Relaxed structures: amorphous C64Si20N11H5 at 2.328 g/cm³

A learned potential made each cell by melting and quenching, and DFT then relaxed it at 0 K.

A cell of the glass, at a fixed density (66 C, 5 H, 11 N and 21 Si atoms), relaxed in r2SCAN+rVV10:
103
Lattice="10.3216 0 0 0 10.3216 0 0 0 10.3216" pbc="T T T"
N 4.898 7.792 0.038
C 0.916 0.574 0.224
Si 4.475 1.878 0.319
C 0.094 9.722 0.251
H 7.995 2.874 0.426
C 2.157 5.528 0.452
N 4.457 0.237 0.718
C 2.187 3.023 0.744
C 8.652 4.92 0.735
H 1.163 7.326 0.688
C 7.888 7.606 0.922
C 8.635 3.532 1.009
C 2.087 6.881 1.038
C 2.732 4.359 1.053
Si 4.589 4.466 1.113
C 1.574 0.757 1.456
N 5.19 2.876 1.511
C 9.038 7.176 1.594
C 0.254 9.135 1.585
Si 6.995 9.079 1.618
C 9.224 5.786 1.692
Si 4.639 7.295 1.725
C 2.009 1.987 1.872
C 2.86 7.615 1.899
C 9.387 3.02 2.046
N 5.173 5.708 2.159
C 10.031 8.028 2.213
C 1.413 9.842 2.224
C 2.683 9.012 2.435
Si 4.364 9.977 2.382
C 9.106 1.697 2.587
C 10.311 3.892 2.739
C 10.019 5.276 2.736
C 5.512 8.524 2.677
C 7.873 1.161 2.784
Si 6.135 2.168 2.839
H 9.951 1.113 2.944
C 7.72 10.046 3.144
C 1.878 2.307 3.315
N 5.025 0.887 3.447
C 0.244 7.568 3.466
C 1.073 3.464 3.564
Si 5.99 5.323 3.586
C 1.856 9.508 3.689
C 6.614 3.691 3.787
C 0.14 6.175 3.752
C 0.899 8.555 4.294
C 7.758 9.287 4.306
Si 6.17 8.239 4.394
C 2.402 1.634 4.506
C 2.629 0.152 4.721
C 1.275 4.24 4.708
N 6.1 6.485 4.838
C 7.526 3.614 4.869
C 0.652 5.512 4.922
Si 4.638 0.35 5.063
C 2.775 2.532 5.539
C 2.18 3.796 5.635
N 5.281 9.118 5.64
Si 8.927 4.415 5.697
C 0.551 8.688 5.691
Si 8.75 9.213 5.953
C 0.946 6.191 6.148
Si 6.821 2.655 6.275
C 0.095 7.403 6.289
Si 2.081 9.489 6.343
C 5.046 1.677 6.362
C 3.838 2.546 6.522
Si 6.514 5.949 6.544
C 9.07 7.361 6.467
C 8.341 6.108 6.715
C 2.618 4.508 6.779
C 1.853 5.683 7.078
C 8.512 0.101 7.291
C 3.709 3.727 7.329
Si 4.89 8.57 7.287
C 7.756 1.414 7.35
C 6.596 4.207 7.426
C 3.037 8.443 7.405
Si 9.315 2.579 7.63
N 5.632 7.007 7.668
Si 5.898 1.076 7.998
Si 8.342 4.986 8.231
C 9.521 0.071 8.417
C 1.884 6.333 8.407
C 10.249 1.281 8.491
Si 5.116 3.882 8.51
C 9.91 4.067 8.494
C 2.397 7.616 8.486
N 5.545 9.769 8.471
N 5.242 2.213 9.158
C 0.805 4.108 9.233
Si 5.714 6.625 9.403
H 8.966 8.572 9.415
C 1.526 5.379 9.494
H 2.423 8.079 9.471
C 9.607 9.441 9.454
C 0.753 1.605 9.598
N 5.064 5.024 9.815
C 1.285 2.904 9.912
C 8.026 5.54 9.959
C 7.422 6.779 10.181
Si 5.487 9.436 10.168

A cell of the glass, at a fixed density (65 C, 5 H, 11 N and 20 Si atoms), relaxed in r2SCAN+rVV10:
101
Lattice="10.2314 0 0 0 10.2314 0 0 0 10.2314" pbc="T T T"
C 7.901 7.488 0.147
N 1.316 8.69 0.053
H 3.342 1.701 0.204
C 8.982 0.864 0.504
Si 4.904 5.507 0.461
C 2.953 0.746 0.582
C 4.07 9.914 0.661
C 0.408 3.191 0.813
C 9.992 4.499 0.884
C 8.636 4.427 0.981
Si 1.031 5.862 1.022
C 8.729 9.672 0.952
C 8.049 1.792 1.159
C 7.834 3.189 1.228
C 7.991 6.934 1.492
Si 0.274 8.873 1.481
H 3.953 9.182 1.468
C 7.921 5.532 1.585
C 7.175 0.988 1.973
C 0.995 2.726 1.958
C 6.726 3.622 2.031
N 0.545 7.228 1.957
N 2.217 5.126 2.061
C 7.74 9.918 2.104
Si 1.929 1.111 2.182
C 5.964 1.446 2.533
C 5.643 2.818 2.457
C 7.036 4.961 2.508
Si 3.845 5.092 2.624
C 7.807 7.602 2.734
N 0.855 10.038 2.662
C 4.45 3.403 3.125
C 7.561 8.969 3.089
Si 1.339 4.136 3.229
H 5.3 9.805 3.415
C 5.289 0.652 3.616
C 6.895 5.614 3.734
Si 0.932 7.029 3.667
C 7.522 6.844 3.894
Si 3.445 1.07 4.036
N 0.321 5.379 4.039
C 3.859 6.273 4.083
C 2.847 7.289 4.111
Si 0.733 9.666 4.472
N 0.13 8.131 4.617
C 7.231 9.005 4.554
C 6.231 0.976 4.76
H 9.778 2.823 4.798
Si 5.172 3.597 4.806
C 6.076 5.217 4.875
C 2.562 9.811 4.919
C 4.954 6.267 5.021
C 7.353 7.72 5.034
C 3.054 8.412 5.022
C 6.407 2.31 5.088
C 7.009 10.214 5.363
Si 1.867 3.499 5.478
N 0.01 3.223 5.618
Si 10.16 5.069 5.713
C 7.457 2.741 5.897
C 4.9 7.247 5.998
C 3.831 8.135 6.128
C 0.319 0.403 6.229
Si 7.266 4.607 6.236
C 2.826 2.228 6.396
H 2.216 5.919 6.356
Si 2.176 0.425 6.533
C 7.216 7.565 6.498
C 7.598 0.401 6.612
C 1.553 5.075 6.574
C 8.075 1.759 6.695
C 4.83 3.662 6.684
N 8.763 5.42 6.661
C 5.901 7.72 6.932
Si 9.926 2.053 6.983
C 3.693 3.139 7.282
C 5.851 4.374 7.378
C 3.921 8.811 7.429
Si 8.481 6.892 7.63
Si 9.846 9.605 7.626
C 8.009 9.84 7.796
N 9.986 7.842 7.912
C 5.211 8.558 7.922
C 2.754 9.525 7.92
Si 1.555 4.558 8.366
C 0.396 3.088 8.49
C 3.314 3.867 8.498
C 5.61 4.835 8.641
N 0.358 0.352 8.901
C 7.341 9.431 8.926
Si 1.083 7.615 8.974
C 5.828 9.288 9.025
C 4.298 4.608 9.195
C 7.469 6.573 9.282
C 6.37 5.768 9.491
N 1.389 6.004 9.48
Si 1.989 10.066 9.471
C 0.188 2.542 9.729
C 9.933 1.188 9.82
C 5.031 9.689 10.017
C 8.04 8.828 10.12

A cell of the glass, at a fixed density (66 C, 5 H, 11 N and 21 Si atoms), relaxed in r2SCAN+rVV10:
103
Lattice="10.3216 0 0 0 10.3216 0 0 0 10.3216" pbc="T T T"
C 4.005 1.103 0.142
Si 1.379 9.646 0.341
C 5.991 6.508 0.515
N 8.488 0.566 0.564
Si 9.913 1.711 0.583
C 5.049 4.172 0.639
C 1.008 5.566 0.599
N 8.785 5.792 0.674
C 4.093 10.016 0.77
C 2.371 7.878 0.968
Si 8.47 7.509 1.063
C 6.613 7.653 1.131
N 0.943 0.769 1.218
C 3.673 2.074 1.245
C 5.302 5.477 1.201
C 1.636 6.597 1.368
Si 9.919 4.785 1.548
N 9.6 3.074 1.61
C 4.52 3.159 1.575
Si 7.644 0.154 2.103
H 2.313 6.073 2.077
C 3.65 9.715 2.23
Si 2.362 1.198 2.297
C 6.059 8.08 2.334
C 2.762 8.497 2.265
C 5.209 5.747 2.588
C 9.368 8.113 2.588
C 6.168 9.506 2.833
C 5.022 3.341 2.92
Si 0.534 7.023 2.892
N 7.546 1.647 3.05
N 10.264 5.378 3.149
C 5.43 7.04 3.098
C 8.666 9.184 3.084
Si 9.046 2.507 3.214
C 4.747 9.706 3.257
C 5.352 4.612 3.414
C 2.073 8 3.379
Si 6.094 2.211 3.926
Si 0.758 1.59 4.132
Si 9.929 4.3 4.487
C 5.616 7.14 4.494
Si 7.325 9.404 4.503
C 2.054 8.603 4.644
C 6.08 4.762 4.666
C 4.556 9.432 4.733
N 0.922 3.19 4.866
H 0.13 7.738 4.998
C 3.076 9.476 5.146
C 6.158 6.067 5.181
C 5.667 8.394 5.217
C 6.447 3.507 5.263
C 0.838 8.505 5.309
Si 5.178 0.791 5.428
C 2.57 0.278 5.769
C 3.505 1.397 5.839
C 1.113 0.442 6.031
N 3.306 2.634 6.128
C 8.303 7.119 6.17
C 0.367 9.493 6.16
Si 9.663 5.835 6.272
Si 1.671 2.974 6.402
C 6.839 6.579 6.414
N 3.263 6.653 6.596
Si 7.496 0.238 6.713
C 6.543 3.465 6.671
C 6.013 8.035 6.714
C 8.477 8.353 6.775
C 9.529 9.371 6.913
C 0.8 1.486 7.034
Si 1.687 5.979 6.971
C 5.903 1.038 7.225
C 7.161 8.848 7.286
N 1.408 4.278 7.375
Si 7.109 5.006 7.495
C 6.045 2.466 7.565
C 3.65 7.351 7.661
C 4.832 8.203 7.687
C 9.09 0.251 7.776
C 10.079 1.381 7.896
C 8.964 5.136 7.923
C 5.235 0.368 8.387
H 7.103 8.82 8.381
Si 0.133 4.127 8.512
C 4.792 9.324 8.588
C 1.693 6.458 8.707
C 5.487 2.652 8.906
C 2.813 7.256 8.908
C 6.087 5.023 8.962
H 6.813 7.029 8.963
C 9.872 2.376 9.058
H 8.782 2.593 9.091
C 4.943 1.401 9.329
Si 9.36 6.258 9.375
C 6.293 6.253 9.523
Si 8.897 9.862 9.52
C 5.476 3.932 9.615
C 0.875 5.633 9.551
N 0.107 9.07 9.745
C 9.278 8.098 9.793
C 3.976 9.163 9.837
C 3.173 7.952 10.061
C 2.983 10.314 10.084

A cell of the glass, at a fixed density (64 C, 5 H, 11 N and 20 Si atoms), relaxed in r2SCAN+rVV10:
100
Lattice="10.204 0 0 0 10.204 0 0 0 10.204" pbc="T T T"
C 2.138 9.528 0.077
C 6.399 8.238 0.312
N 8.9 3.106 0.384
C 6.399 5.31 0.384
C 2.803 6.837 0.35
C 6.413 9.766 0.398
C 1.569 3.164 0.494
Si 5.022 4.287 0.492
C 3.537 1.161 0.805
C 0.41 6.322 0.794
C 4.049 7.398 0.754
C 2.653 0.118 1.062
C 1.674 6.815 1.211
Si 0.054 3.266 1.399
H 6.564 2.271 1.499
C 6.974 0.113 1.559
Si 3 2.661 1.649
C 8.391 5.599 1.605
C 6.894 6.045 1.6
C 9.509 6.544 1.64
C 6.759 7.588 1.707
C 6.955 1.419 2.036
N 4.435 3.686 1.998
C 4.207 7.704 2.14
C 1.966 0.252 2.333
C 1.723 7.678 2.312
C 8.074 8.257 2.307
C 9.441 7.744 2.399
C 7.795 9.588 2.519
C 5.586 7.899 2.719
C 0.535 8.4 2.701
C 3.048 7.961 2.849
C 2.206 1.555 2.868
C 8.171 5.008 2.945
C 6.703 5.301 3.039
H 5.661 8.918 3.12
C 0.922 9.789 3.05
C 7.506 1.478 3.335
C 0.059 3.689 3.276
Si 5.631 3.737 3.396
C 8.154 0.215 3.594
C 9.109 4.429 3.753
C 1.372 1.737 3.906
Si 5.882 6.641 4.093
C 6.986 2.503 4.246
C 0.87 3.028 4.225
C 0.726 0.444 4.258
C 2.987 8.25 4.268
N 4.647 3.394 4.796
C 4.268 6.167 4.911
C 8.65 9.946 4.899
C 3.379 7.217 5.147
C 8.8 4.106 5.165
C 9.89 0.282 5.284
Si 5.36 1.858 5.333
C 7.883 3.124 5.329
N 7.013 7.129 5.316
Si 2.358 9.577 5.331
Si 4.202 4.632 5.869
Si 7.64 8.669 5.898
Si 1.087 3.397 6.022
C 9.901 4.626 6.071
H 7.801 2.696 6.32
C 0.03 0.67 6.67
N 2.739 3.924 6.731
C 10.024 5.821 6.696
Si 2.43 7.511 6.704
Si 6.416 6.408 6.868
N 5.57 4.873 6.974
C 6.205 9.147 7.007
C 0.581 1.89 7.064
N 5.787 1.962 7.063
N 8.749 8.333 7.222
C 1.026 6.373 7.302
C 5.631 8.024 7.54
Si 8.616 6.618 7.618
Si 6.455 0.55 7.878
Si 6.053 3.497 7.91
Si 9.306 9.816 7.929
N 8.13 0.872 8.237
Si 2.963 3.375 8.332
C 3.401 7.303 8.259
C 0.402 2.327 8.482
N 7.602 3.584 8.597
C 1.203 6.348 8.697
C 4.682 7.775 8.652
Si 8.764 2.33 8.989
C 4.599 3.317 9.167
N 9.065 5.88 9.177
C 2.512 6.758 9.185
C 1.459 2.846 9.265
C 9.921 9.24 9.508
C 5.897 0.377 9.576
C 0.146 6.066 9.618
Si 4.617 1.509 9.743
H 7.156 7.916 9.779
C 0.968 9.33 9.894
C 5.038 7.748 10.012
Si 8.018 4.625 10.052
H 9.199 8.749 10.162

A cell of the glass, at a fixed density (64 C, 5 H, 11 N and 20 Si atoms), relaxed in r2SCAN+rVV10:
100
Lattice="10.204 0 0 0 10.204 0 0 0 10.204" pbc="T T T"
C 2.094 2.733 0.298
C 4.161 4.056 0.46
C 3.171 6.545 0.525
C 9.795 1.939 0.571
C 9.706 9.002 0.616
C 8.599 4.2 0.72
Si 1.456 8.865 0.723
C 8.708 6.704 0.822
C 5.584 0.05 1.146
C 3.912 5.435 1.174
C 9.301 3.163 1.32
C 2.477 7.448 1.379
C 9.264 7.852 1.446
C 2.617 2.476 1.543
C 8.742 5.469 1.47
Si 10.024 0.384 1.629
Si 6.088 1.832 1.567
C 3.779 3.363 1.83
N 1.411 10.004 2.03
H 2.164 1.883 2.322
C 3.222 4.704 2.259
Si 5.454 5.906 2.347
N 5.735 7.498 2.6
Si 5.441 9.132 2.611
C 4.996 3.005 2.694
C 9.16 5.387 2.798
C 2.559 7.505 2.779
C 9.499 7.806 2.825
N 9.117 0.458 3.091
C 5.836 4.245 3.125
Si 7.587 1.285 3.212
Si 9.462 3.604 3.194
C 2.539 5.113 3.339
Si 2.262 9.276 3.325
N 3.914 9.745 3.38
C 9.392 6.567 3.491
H 4.629 2.539 3.627
C 2.914 6.489 3.719
N 6.403 0.049 3.796
Si 9.692 9.268 4.004
C 6.894 4.028 4.115
C 7.955 2.822 4.242
C 0.687 3.595 4.39
C 1.898 4.35 4.36
N 1.162 9.424 4.645
Si 4.683 0.209 4.745
C 7.264 4.987 4.975
C 3.544 6.556 4.96
Si 9.313 6.821 5.309
C 8.505 8.621 5.307
Si 6.926 9.517 5.347
N 5.33 8.988 5.574
C 8.294 2.591 5.726
C 2.36 4.585 5.677
C 0.394 3.451 5.774
C 7.823 5.76 5.844
C 3.405 5.482 5.921
N 0.579 7.022 6.086
Si 4.308 7.805 6.052
Si 1.147 8.591 6.197
C 9.406 3.064 6.429
C 6.682 0.761 6.47
C 7.332 1.975 6.593
C 1.444 3.986 6.566
Si 3.339 0.483 6.737
C 8.732 8.707 6.782
N 2.941 8.728 6.892
C 4.005 5.745 7.204
C 9.918 9.371 7.197
C 5.143 6.695 7.253
N 1.994 1.151 7.35
Si 7.022 6.369 7.398
C 7.912 8.012 7.662
Si 5.379 0.673 7.81
C 7.082 2.675 7.834
H 4.967 3.045 7.771
C 9.418 3.131 7.92
C 1.512 3.831 7.934
H 5.146 7.163 8.249
C 5.704 2.504 8.393
C 3.316 5.604 8.415
C 8.102 3.258 8.523
C 9.925 9.821 8.502
C 0.444 3.133 8.616
Si 1.263 0.645 8.743
C 2.58 4.37 8.724
Si 3.3 8.557 8.698
C 4.963 9.422 8.948
C 8.334 8.029 9.005
C 7.623 5.665 9.052
C 3.265 6.721 9.329
C 9.189 9.04 9.453
N 2.153 9.517 9.526
C 7.739 4.243 9.659
C 8.162 6.769 9.709
C 0.807 2.292 9.838
C 2.943 3.707 9.86
H 9.009 1.597 10.075
Si 5.905 3.359 10.052
C 5.266 9.821 10.158
